Relaxed crystal structures

InV5O12 (C2/c), relaxed in r2SCAN+U:
{"group": "C2/c", "cell": {"a": 5.646, "b": 8.338, "c": 19.022, "beta": 90.88}, "sites": [["In", "4a", 0, 0, 0], ["V", "8f", 0.0037, 0.0002, 0.1698], ["V", "8f", 0.0025, 0.3592, 0.0879], ["V", "4e", 0, 0.6446, 0.25], ["O", "8f", -0.0001, 0.2549, 0.0135], ["O", "8f", 0.001, 0.2325, 0.1556], ["O", "8f", 0.0018, 0.7653, 0.1805], ["O", "8f", 0.2444, 0.9779, 0.0892], ["O", "8f", 0.7674, 0.9759, 0.0905], ["O", "8f", 0.2375, 0.0256, 0.2487]]}

InV3O8 (C2), relaxed in r2SCAN+U:
{"group": "C2", "cell": {"a": 5.671, "b": 8.378, "c": 12.836, "beta": 90.67}, "sites": [["In", "4c", 0.0043, 0, 0.6309], ["V", "4c", 0.0049, -0.0006, 0.8817], ["V", "4c", 0.005, 0.3582, 0.7606], ["V", "2a", 0, 0.6443, 0], ["V", "2b", 0, 0.6377, 0.5], ["O", "4c", 0.2379, 0.0258, 0.9981], ["O", "4c", 0.0028, 0.7652, 0.8973], ["O", "4c", 0.0026, 0.231, 0.8604], ["O", "4c", 0.2475, 0.9763, 0.7627], ["O", "4c", 0.7695, 0.9743, 0.7645], ["O", "4c", 0.0028, 0.2536, 0.6508], ["O", "4c", 0.0022, 0.7489, 0.6072], ["O", "4c", 0.2419, 0.0205, 0.4997]]}

InV3O8 (C2/c), relaxed in r2SCAN+U:
{"group": "C2/c", "cell": {"a": 11.344, "b": 16.765, "c": 8.619, "beta": 131.82}, "sites": [["In", "8f", 0.8705, 0.3766, 0.9946], ["V", "8f", 0.8797, 0.8738, 0.0063], ["V", "4e", 0, 0.0494, 0.25], ["V", "4e", 0, 0.5592, 0.25], ["V", "8f", 0.254, 0.304, 0.2523], ["O", "8f", 0.8903, 0.9899, 0.0415], ["O", "8f", 0.8998, 0.5023, 0.0397], ["O", "8f", 0.149, 0.2422, 0.0483], ["O", "8f", 0.3585, 0.2502, 0.4677], ["O", "8f", 0.1111, 0.8602, 0.2452], ["O", "8f", 0.1249, 0.365, 0.2489], ["O", "8f", 0.359, 0.1161, 0.2323], ["O", "8f", 0.1209, 0.1092, 0.2354]]}

InVO3 (Cc), relaxed in r2SCAN+U:
{"group": "Cc", "cell": {"a": 9.092, "b": 5.357, "c": 5.596, "beta": 123.67}, "sites": [["In", "4a", 0, 0.249, 0], ["V", "4a", 0.2111, 0.2517, 0.641], ["O", "4a", 0.1314, 0.4465, 0.8453], ["O", "4a", 0.2552, 0.0804, 0.3549], ["O", "4a", 0.459, 0.3738, 0.8545]]}
